Relaxed crystal structures

Li5BiSe4 (Immm), relaxed in r2SCAN+rVV10:
{"group": "Immm", "cell": {"a": 4.1, "b": 7.565, "c": 13.841}, "sites": [["Li", "2a", 0, 0, 0], ["Li", "8l", 0, 0.2055, 0.3201], ["Bi", "2d", 0.5, 0, 0.5], ["Se", "4h", 0, 0.2736, 0.5], ["Se", "4j", 0.5, 0, 0.2839]]}

Li3BiSe3 (R3c), relaxed in r2SCAN+rVV10:
{"group": "R3c", "cell": {"a": 11.343, "c": 8.465}, "sites": [["Li", "18b", 0.2867, 0.3457, 0.24], ["Bi", "6a", 0, 0, -0.0139], ["Se", "18b", 0.239, 0.1144, 0.3295]]}

Li3BiTe3 (R3c), relaxed in r2SCAN+rVV10:
{"group": "R3c", "cell": {"a": 12.293, "c": 9.083}, "sites": [["Li", "18b", 0.2957, 0.3549, 0.254], ["Bi", "6a", 0, 0, 0], ["Te", "18b", 0.2363, 0.1174, 0.3397]]}

Li2AgBiSe3 (Cc), relaxed in r2SCAN+rVV10:
{"group": "Cc", "cell": {"a": 8.72, "b": 11.483, "c": 8.459, "beta": 130.24}, "sites": [["Ag", "4a", 0.0885, 0.3139, 0.299], ["Li", "4a", 0.4389, 0.7991, 0.5331], ["Li", "4a", 0.4835, 0.8842, 0.9038], ["Bi", "4a", 0.0034, 0.0092, 1.0015], ["Se", "4a", 0.8171, 0.1683, 0.2228], ["Se", "4a", 0.3526, 0.0001, 0.5708], ["Se", "4a", 0.836, 0.8181, 0.219]]}

Li2BiAuSe3 (Cc), relaxed in r2SCAN+rVV10:
{"group": "Cc", "cell": {"a": 8.019, "b": 11.932, "c": 8.606, "beta": 127.83}, "sites": [["Au", "4a", 0.09, 0.2441, 0.275], ["Li", "4a", 0.4164, 0.8578, 0.475], ["Li", "4a", 0.4666, 0.8735, 0.951], ["Bi", "4a", -0.0414, 0.0144, 0.0241], ["Se", "4a", 0.8093, 0.1689, 0.2765], ["Se", "4a", 0.3659, 0.011, 0.6762], ["Se", "4a", 0.8568, 0.8244, 0.2536]]}

Li3BiTe3 (R-3), relaxed in r2SCAN+rVV10:
{"group": "R-3", "cell": {"a": 7.985, "c": 21.79}, "sites": [["Li", "18f", 0.3573, 0.3245, 0.9533], ["Bi", "6c", 0, 0, 0.1673], ["Te", "18f", 0.3409, 0.3098, 0.0829]]}

Li2AgBiSe3 (P-1), relaxed in r2SCAN+rVV10:
{"group": "P-1", "cell": {"a": 8.051, "b": 8.079, "c": 8.216, "alpha": 54.45, "beta": 54.41, "gamma": 54.41}, "sites": [["Ag", "2i", 0.312, 0.9325, 0.6264], ["Li", "2i", 0.9191, 0.6397, 0.3126], ["Li", "2i", 0.6259, 0.3077, 0.9248], ["Bi", "2i", 0.1576, 0.1704, 0.1739], ["Se", "2i", 0.4201, 0.0601, 0.7842], ["Se", "2i", 0.0706, 0.7548, 0.4262], ["Se", "2i", 0.7738, 0.4248, 0.0382]]}

Li2AgBiSe3 (R3m), relaxed in r2SCAN+rVV10:
{"group": "R3m", "cell": {"a": 4.177, "c": 31.054}, "sites": [["Se", "3a", 0, 0, 0], ["Bi", "3a", 0, 0, 0.3922], ["Se", "3a", 0, 0, 0.7763], ["Li", "3a", 0, 0, 0.177], ["Se", "3a", 0, 0, 0.544], ["Li", "3a", 0, 0, 0.904], ["Ag", "3a", 0, 0, 0.6268]]}
